Relaxed structures from a DFT study of SiH2Cl adsorbed on Si-terminated CoSi2(111)

They can include metastable forms and reference structures, such as a clean host or a free molecule. Learned potentials proposed many of the starting structures, and made any amorphous part.

A slab (ClCo36H2Si73), relaxed in rev-vdW-DF2 with the first 54 atoms held:
112
Lattice="11.3475 0 0 -5.6737 9.8272 0 0 0 27.5" pbc="T T F"
Si 0 2.184 6
Si 3.783 2.184 6
Si 7.565 2.184 6
Si -1.891 5.46 6
Si 1.891 5.46 6
Si 5.674 5.46 6
Si -3.782 8.735 6
Si 0 8.735 6
Si 3.783 8.735 6
Co 1.891 1.092 6.772
Co 5.674 1.092 6.772
Co 9.456 1.092 6.772
Co 0 4.368 6.772
Co 3.783 4.368 6.772
Co 7.565 4.368 6.772
Co -1.891 7.643 6.772
Co 1.891 7.643 6.772
Co 5.674 7.643 6.772
Si 0 0 7.544
Si 3.783 0 7.544
Si 7.565 0 7.544
Si -1.891 3.276 7.544
Si 1.891 3.276 7.544
Si 5.674 3.276 7.544
Si -3.783 6.552 7.544
Si 0 6.552 7.544
Si 3.783 6.552 7.544
Si 1.891 1.092 9.088
Si 5.674 1.092 9.088
Si 9.456 1.092 9.088
Si 0 4.368 9.088
Si 3.783 4.368 9.088
Si 7.565 4.368 9.088
Si -1.891 7.643 9.088
Si 1.891 7.643 9.088
Si 5.674 7.643 9.088
Co 0 0 9.861
Co 3.783 0 9.861
Co 7.565 0 9.861
Co -1.891 3.276 9.861
Co 1.891 3.276 9.861
Co 5.674 3.276 9.861
Co -3.783 6.552 9.861
Co 0 6.552 9.861
Co 3.783 6.552 9.861
Si 0 2.184 10.633
Si 3.783 2.184 10.633
Si 7.565 2.184 10.633
Si -1.891 5.46 10.633
Si 1.891 5.46 10.633
Si 5.674 5.46 10.633
Si -3.782 8.735 10.633
Si 0 8.735 10.633
Si 3.783 8.735 10.633
Si -1.849 3.253 12.197
Si 1.922 3.253 12.192
Si 5.699 3.25 12.195
Si -3.747 6.541 12.196
Si 0.032 6.531 12.188
Si 3.815 6.531 12.188
Si -5.639 9.809 12.193
Si -1.86 9.807 12.192
Si 1.924 9.806 12.189
Co 3.8 2.158 12.948
Co 7.596 2.165 12.932
Co -1.858 5.442 12.936
Co 1.92 5.441 12.93
Co 5.705 5.441 12.931
Co -3.753 8.73 12.949
Co 0.029 8.715 12.93
Co 3.813 8.716 12.931
Co 0.04 2.159 12.951
Si 5.697 1.074 13.706
Si 9.482 1.074 13.71
Si 0.027 4.351 13.717
Si 3.806 4.351 13.705
Si 7.591 4.352 13.709
Si -1.866 7.63 13.716
Si 1.915 7.627 13.702
Si 5.699 7.629 13.71
Si 1.917 1.076 13.771
Si 7.592 2.166 15.249
Si 5.698 5.445 15.247
Si 1.915 5.459 15.238
Si 0.037 8.711 15.238
Si 3.792 8.71 15.238
Si 0.038 2.162 15.267
Si 3.797 2.162 15.269
Si -1.862 5.445 15.254
Si -3.756 8.734 15.266
Co 5.696 1.076 16.003
Co 9.483 1.078 16.012
Co 0.026 4.348 16.024
Co 3.804 4.352 16.002
Co 7.588 4.353 16.011
Co -1.87 7.632 16.022
Co 1.913 7.628 16.008
Co 5.7 7.63 16.011
Co 1.92 1.081 16.183
Si -1.881 3.267 16.696
Si 1.915 3.315 16.687
Si 5.695 3.266 16.685
Si -3.766 6.532 16.69
Si 0.021 6.542 16.709
Si 3.8 6.538 16.7
Si -1.825 9.791 16.686
Si 1.908 9.814 16.7
Si 5.645 9.786 16.67
Si 1.806 1.021 18.527
H 0.609 1.727 19.092
H -3.852 9.46 19.097
Cl 3.422 1.957 19.53

A slab (ClCo36H2Si73), relaxed in rev-vdW-DF2 with the first 54 atoms held:
112
Lattice="11.3475 0 0 -5.6737 9.8272 0 0 0 27.5" pbc="T T F"
Si 0 2.184 6
Si 3.783 2.184 6
Si 7.565 2.184 6
Si -1.891 5.46 6
Si 1.891 5.46 6
Si 5.674 5.46 6
Si -3.782 8.735 6
Si 0 8.735 6
Si 3.783 8.735 6
Co 1.891 1.092 6.772
Co 5.674 1.092 6.772
Co 9.456 1.092 6.772
Co 0 4.368 6.772
Co 3.783 4.368 6.772
Co 7.565 4.368 6.772
Co -1.891 7.643 6.772
Co 1.891 7.643 6.772
Co 5.674 7.643 6.772
Si 0 0 7.544
Si 3.783 0 7.544
Si 7.565 0 7.544
Si -1.891 3.276 7.544
Si 1.891 3.276 7.544
Si 5.674 3.276 7.544
Si -3.783 6.552 7.544
Si 0 6.552 7.544
Si 3.783 6.552 7.544
Si 1.891 1.092 9.088
Si 5.674 1.092 9.088
Si 9.456 1.092 9.088
Si 0 4.368 9.088
Si 3.783 4.368 9.088
Si 7.565 4.368 9.088
Si -1.891 7.643 9.088
Si 1.891 7.643 9.088
Si 5.674 7.643 9.088
Co 0 0 9.861
Co 3.783 0 9.861
Co 7.565 0 9.861
Co -1.891 3.276 9.861
Co 1.891 3.276 9.861
Co 5.674 3.276 9.861
Co -3.783 6.552 9.861
Co 0 6.552 9.861
Co 3.783 6.552 9.861
Si 0 2.184 10.633
Si 3.783 2.184 10.633
Si 7.565 2.184 10.633
Si -1.891 5.46 10.633
Si 1.891 5.46 10.633
Si 5.674 5.46 10.633
Si -3.782 8.735 10.633
Si 0 8.735 10.633
Si 3.783 8.735 10.633
Si -1.873 3.249 12.194
Si 1.928 3.257 12.196
Si 5.702 3.257 12.192
Si -3.748 6.534 12.188
Si 0.03 6.548 12.196
Si 3.813 6.535 12.189
Si -5.641 9.813 12.187
Si -1.859 9.816 12.185
Si 1.918 9.812 12.193
Co 0.024 2.169 12.932
Co -1.862 5.437 12.926
Co 1.919 5.447 12.938
Co 5.705 5.446 12.93
Co -3.752 8.721 12.93
Co 3.813 8.723 12.929
Co 3.82 2.167 12.956
Co 7.577 2.161 12.95
Co 0.026 8.738 12.959
Si 1.915 1.077 13.7
Si 9.475 1.079 13.713
Si 0.024 4.354 13.708
Si 3.808 4.358 13.708
Si 7.587 4.354 13.711
Si -1.869 7.63 13.695
Si 1.914 7.637 13.707
Si 5.694 7.632 13.698
Si 5.69 1.08 13.773
Si 0.019 2.169 15.246
Si -1.866 5.441 15.237
Si 5.698 5.466 15.236
Si -3.793 8.706 15.231
Si 3.812 8.721 15.237
Si 3.802 2.174 15.272
Si 7.57 2.169 15.265
Si 1.916 5.451 15.255
Si 0.01 8.743 15.283
Co 1.91 1.072 15.995
Co 9.468 1.087 16.019
Co 0.023 4.352 16.013
Co 3.808 4.361 16.011
Co 7.591 4.357 16.018
Co -1.88 7.621 15.985
Co 1.905 7.643 16.007
Co 5.684 7.633 16.009
Co 5.676 1.096 16.192
Si -1.87 3.273 16.693
Si 1.905 3.265 16.684
Si 5.707 3.34 16.677
Si -3.773 6.543 16.683
Si 0.011 6.538 16.674
Si 3.79 6.549 16.701
Si -1.949 9.747 16.71
Si -5.666 9.819 16.692
Si 1.951 9.802 16.673
Si 5.21 1.06 18.362
H -1.779 9.802 18.393
H 4.453 2.092 19.135
Cl 6.405 0.107 19.78

A slab (ClCo36H2Si73), relaxed in rev-vdW-DF2 with the first 54 atoms held:
112
Lattice="11.3475 0 0 -5.6737 9.8272 0 0 0 27.5" pbc="T T F"
Si 0 2.184 6
Si 3.783 2.184 6
Si 7.565 2.184 6
Si -1.891 5.46 6
Si 1.891 5.46 6
Si 5.674 5.46 6
Si -3.782 8.735 6
Si 0 8.735 6
Si 3.783 8.735 6
Co 1.891 1.092 6.772
Co 5.674 1.092 6.772
Co 9.456 1.092 6.772
Co 0 4.368 6.772
Co 3.783 4.368 6.772
Co 7.565 4.368 6.772
Co -1.891 7.643 6.772
Co 1.891 7.643 6.772
Co 5.674 7.643 6.772
Si 0 0 7.544
Si 3.783 0 7.544
Si 7.565 0 7.544
Si -1.891 3.276 7.544
Si 1.891 3.276 7.544
Si 5.674 3.276 7.544
Si -3.783 6.552 7.544
Si 0 6.552 7.544
Si 3.783 6.552 7.544
Si 1.891 1.092 9.088
Si 5.674 1.092 9.088
Si 9.456 1.092 9.088
Si 0 4.368 9.088
Si 3.783 4.368 9.088
Si 7.565 4.368 9.088
Si -1.891 7.643 9.088
Si 1.891 7.643 9.088
Si 5.674 7.643 9.088
Co 0 0 9.861
Co 3.783 0 9.861
Co 7.565 0 9.861
Co -1.891 3.276 9.861
Co 1.891 3.276 9.861
Co 5.674 3.276 9.861
Co -3.783 6.552 9.861
Co 0 6.552 9.861
Co 3.783 6.552 9.861
Si 0 2.184 10.633
Si 3.783 2.184 10.633
Si 7.565 2.184 10.633
Si -1.891 5.46 10.633
Si 1.891 5.46 10.633
Si 5.674 5.46 10.633
Si -3.782 8.735 10.633
Si 0 8.735 10.633
Si 3.783 8.735 10.633
Si -1.858 3.258 12.188
Si 1.926 3.259 12.192
Si 5.707 3.258 12.192
Si -3.757 6.526 12.196
Si 0.04 6.526 12.197
Si 3.815 6.53 12.193
Si -5.641 9.809 12.188
Si -1.858 9.817 12.196
Si 1.925 9.809 12.189
Co 0.03 2.168 12.93
Co 3.813 2.181 12.948
Co 7.597 2.168 12.93
Co -1.86 5.439 12.936
Co 5.692 5.436 12.949
Co -3.752 8.716 12.931
Co 0.031 8.716 12.932
Co 3.813 8.718 12.931
Co 1.932 5.436 12.951
Si 1.916 1.079 13.705
Si 5.7 1.08 13.705
Si 9.482 1.078 13.702
Si 0.027 4.351 13.717
Si 7.588 4.352 13.716
Si -1.866 7.628 13.709
Si 1.919 7.629 13.711
Si 5.698 7.628 13.71
Si 3.808 4.352 13.77
Si 0.012 2.162 15.238
Si 7.604 2.162 15.238
Si -3.759 8.72 15.247
Si 0.028 8.719 15.249
Si 3.808 8.737 15.238
Si 3.808 2.181 15.268
Si -1.865 5.44 15.254
Si 1.928 5.436 15.267
Si 5.687 5.436 15.266
Co 1.914 1.079 16.002
Co 5.698 1.079 16.002
Co 9.48 1.079 16.008
Co 0.029 4.353 16.024
Co 7.585 4.354 16.022
Co -1.868 7.629 16.011
Co 1.917 7.625 16.013
Co 5.697 7.625 16.012
Co 3.806 4.346 16.182
Si 1.868 3.234 16.686
Si 5.737 3.234 16.685
Si -1.873 3.261 16.708
Si -3.758 6.544 16.69
Si 0.011 6.545 16.696
Si 3.803 6.595 16.671
Si -5.654 9.817 16.7
Si -1.873 9.813 16.684
Si 1.91 9.818 16.7
Si 3.801 4.466 18.526
H 2.592 5.147 19.096
H 5.012 5.142 19.098
Cl 3.796 2.592 19.517

A slab (ClCo36H2Si73), relaxed in rev-vdW-DF2 with the first 54 atoms held:
112
Lattice="11.3475 0 0 -5.6737 9.8272 0 0 0 27.5" pbc="T T F"
Si 0 2.184 6
Si 3.783 2.184 6
Si 7.565 2.184 6
Si -1.891 5.46 6
Si 1.891 5.46 6
Si 5.674 5.46 6
Si -3.782 8.735 6
Si 0 8.735 6
Si 3.783 8.735 6
Co 1.891 1.092 6.772
Co 5.674 1.092 6.772
Co 9.456 1.092 6.772
Co 0 4.368 6.772
Co 3.783 4.368 6.772
Co 7.565 4.368 6.772
Co -1.891 7.643 6.772
Co 1.891 7.643 6.772
Co 5.674 7.643 6.772
Si 0 0 7.544
Si 3.783 0 7.544
Si 7.565 0 7.544
Si -1.891 3.276 7.544
Si 1.891 3.276 7.544
Si 5.674 3.276 7.544
Si -3.783 6.552 7.544
Si 0 6.552 7.544
Si 3.783 6.552 7.544
Si 1.891 1.092 9.088
Si 5.674 1.092 9.088
Si 9.456 1.092 9.088
Si 0 4.368 9.088
Si 3.783 4.368 9.088
Si 7.565 4.368 9.088
Si -1.891 7.643 9.088
Si 1.891 7.643 9.088
Si 5.674 7.643 9.088
Co 0 0 9.861
Co 3.783 0 9.861
Co 7.565 0 9.861
Co -1.891 3.276 9.861
Co 1.891 3.276 9.861
Co 5.674 3.276 9.861
Co -3.783 6.552 9.861
Co 0 6.552 9.861
Co 3.783 6.552 9.861
Si 0 2.184 10.633
Si 3.783 2.184 10.633
Si 7.565 2.184 10.633
Si -1.891 5.46 10.633
Si 1.891 5.46 10.633
Si 5.674 5.46 10.633
Si -3.782 8.735 10.633
Si 0 8.735 10.633
Si 3.783 8.735 10.633
Si 1.915 3.25 12.196
Si -1.861 3.254 12.193
Si 5.712 3.25 12.197
Si -3.751 6.533 12.189
Si 0.031 6.533 12.188
Si 3.815 6.541 12.195
Si -5.643 9.809 12.192
Si -1.86 9.809 12.188
Si 1.924 9.811 12.192
Co 0.017 2.159 12.949
Co 3.812 2.163 12.936
Co -1.862 5.442 12.931
Co 1.92 5.441 12.931
Co 5.704 5.441 12.933
Co -3.753 8.719 12.93
Co 0.028 8.719 12.93
Co 3.811 8.732 12.948
Co 7.603 2.16 12.951
Si 1.913 1.076 13.716
Si 5.699 1.076 13.717
Si 0.023 4.352 13.709
Si 3.806 4.352 13.709
Si 7.591 4.353 13.711
Si -1.868 7.629 13.702
Si 1.914 7.63 13.704
Si 5.698 7.631 13.706
Si 9.48 1.076 13.77
Si 1.912 5.443 15.247
Si 5.699 5.443 15.249
Si -1.868 5.461 15.238
Si -3.746 8.713 15.238
Si 0.009 8.713 15.238
Si 0.01 2.159 15.267
Si 3.806 2.164 15.253
Si 7.599 2.16 15.267
Si 3.805 8.732 15.268
Co 1.908 1.077 16.022
Co 5.7 1.077 16.024
Co 0.02 4.349 16.011
Co 7.587 4.349 16.014
Co 3.803 4.353 16.011
Co -1.871 7.63 16.008
Co 1.911 7.63 16.001
Co 5.695 7.63 16.003
Co 9.476 1.069 16.182
Si -1.873 3.319 16.671
Si 1.913 3.268 16.69
Si 5.682 3.269 16.696
Si -3.766 6.542 16.701
Si 0.017 6.541 16.699
Si 3.798 6.537 16.684
Si -5.613 9.786 16.686
Si -1.876 9.812 16.708
Si 1.865 9.784 16.685
Si 9.462 1.189 18.524
H -0.679 1.867 19.102
H 8.247 1.871 19.085
Cl 3.781 9.144 19.52
